Relaxed surfaces of Ga2Si2O7 (P21/c)

Miller indices refer to the conventional cell with roughly a = 4.8 Å, b = 9.5 Å, c = 5.6 Å, beta = 102.4°. A slab's termination, or an adsorbate's site, needn't be the most stable one. Unless it was free, the lattice is the bulk crystal's, which may come from another functional.

A (100) slab (12 Ga, 42 O and 12 Si atoms), relaxed in r2SCAN:
66
Lattice="5.5251 0 0 0 9.4138 0 0 0 26.9473" pbc="T T F"
O 0.571 2.187 6.728
O 3.333 2.52 6.728
O 2.302 0.179 7.131
O 5.064 4.528 7.131
Si 2.02 1.744 7.312
Si 4.782 2.963 7.312
Ga 4.74 5.591 8.524
O 1.399 6.778 8.481
O 4.162 7.342 8.481
Ga 1.977 8.53 8.524
O 1.966 2.151 8.953
O 4.729 2.556 8.953
O 3.218 4.864 9.276
O 0.455 9.256 9.276
Si 1.934 5.735 9.592
Si 4.697 8.386 9.592
O 0.588 4.789 9.822
O 3.35 9.332 9.822
Ga 3.425 1.814 10.134
Ga 0.663 2.893 10.134
O 2.275 6.61 10.958
O 5.037 7.511 10.958
O 4.965 1.834 11.368
O 2.202 2.872 11.368
O 1.258 0.057 12.095
O 4.02 4.65 12.095
Ga 3.983 6.443 12.06
Ga 1.22 7.678 12.06
Si 0.044 0.938 12.644
Si 2.807 3.769 12.644
O 0.109 6.716 13.22
O 2.872 7.404 13.22
O 4.515 0 13.474
O 1.752 4.707 13.474
O 0.633 2.009 13.727
O 3.395 2.698 13.727
Si 0.698 5.645 14.304
Si 3.46 8.476 14.304
Ga 2.284 1.736 14.888
Ga 5.047 2.971 14.888
O 5.009 4.764 14.852
O 2.247 9.357 14.852
O 1.302 6.541 15.579
O 4.065 7.579 15.579
O 3.992 1.903 15.989
O 1.23 2.804 15.989
Ga 2.842 6.521 16.813
Ga 0.079 7.6 16.813
O 0.154 0.082 17.125
O 2.917 4.625 17.125
Si 4.333 1.028 17.355
Si 1.57 3.679 17.355
O 3.049 0.158 17.671
O 0.287 4.549 17.671
O 4.301 6.858 17.995
O 1.538 7.262 17.995
Ga 1.527 0.884 18.424
Ga 4.29 3.823 18.424
O 4.868 2.072 18.467
O 2.105 2.635 18.467
Si 4.248 6.451 19.635
Si 1.485 7.67 19.635
O 3.965 4.886 19.817
O 1.203 9.235 19.817
O 0.171 6.893 20.22
O 2.934 7.227 20.22

A (001) slab (16 Ga, 56 O and 16 Si atoms), relaxed in r2SCAN:
88
Lattice="9.4138 0 0 0 9.4796 0 0 0 24.758" pbc="T T F"
O 6.096 8.803 6.346
O 6.869 1.651 7.025
O 7.012 6.13 7.138
Ga 7.482 7.884 7.123
Si 5.938 0.431 7.531
O 9.255 7.923 7.48
O 0.035 3.169 7.627
O 1.871 0.153 7.804
Ga 7.763 2.776 8.009
O 2.059 4.908 7.963
O 4.59 1.04 8.163
Si 6.295 5.66 8.464
Si 0.858 8.609 8.508
Si 1.014 3.913 8.654
O 4.777 6.083 8.661
O 6.741 8.941 8.699
Ga 2.922 1.232 8.766
O 6.66 4.102 8.788
Ga 2.991 6.129 8.894
O 1.792 7.506 9.4
O 1.894 2.744 9.494
O 0.018 9.457 9.631
O 0.021 4.703 9.714
O 7.538 1.955 9.79
O 7.212 6.437 9.756
Ga 6.475 8.155 10.379
O 4.653 3.495 10.512
O 4.68 8.212 10.523
O 2.848 0.722 10.615
Si 8.519 0.88 10.584
Ga 6.446 3.262 10.605
Si 8.435 5.59 10.613
O 2.774 5.508 10.7
Ga 1.765 2.086 11.414
O 9.273 6.683 11.417
O 7.532 9.33 11.412
Si 3.77 4.439 11.455
O 7.475 4.585 11.473
Ga 1.664 6.868 11.498
Si 3.765 9.124 11.454
O 9.413 1.77 11.56
O 2.78 3.439 12.305
O 2.743 8.165 12.29
O 4.689 0.582 12.382
O 4.725 5.336 12.376
O 6.633 2.479 12.454
O 6.671 7.233 12.468
O 0.001 4.148 13.198
O 1.939 1.332 13.285
Si 5.644 1.479 13.303
Ga 7.649 3.831 13.344
O 1.882 6.067 13.346
Si 5.649 6.273 13.304
Ga 7.75 8.529 13.26
O 0.14 8.714 13.341
Si 0.979 0.328 14.145
O 6.64 0.409 14.058
O 6.565 5.195 14.143
O 4.761 2.422 14.246
Ga 2.967 2.655 14.153
Si 0.895 5.038 14.174
O 4.734 7.185 14.235
Ga 2.938 7.242 14.379
O 9.393 1.214 15.044
O 1.876 3.963 14.968
O 2.202 8.96 15.002
O 9.396 5.94 15.127
O 7.52 3.173 15.264
O 7.621 7.891 15.358
Ga 6.423 9.268 15.864
O 2.753 1.815 15.97
Ga 6.492 4.685 15.992
Si 8.399 2.004 16.104
O 2.673 6.457 16.059
O 4.637 9.314 16.097
Si 8.556 6.788 16.25
Si 3.119 0.257 16.294
O 4.824 4.877 16.595
Ga 1.65 3.141 16.749
O 7.355 1.009 16.795
O 7.543 5.765 16.954
O 9.379 2.749 17.131
Si 3.476 5.486 17.227
O 0.159 7.474 17.278
Ga 1.932 7.513 17.635
O 2.401 9.267 17.62
O 2.545 4.267 17.733
O 3.318 6.594 18.412
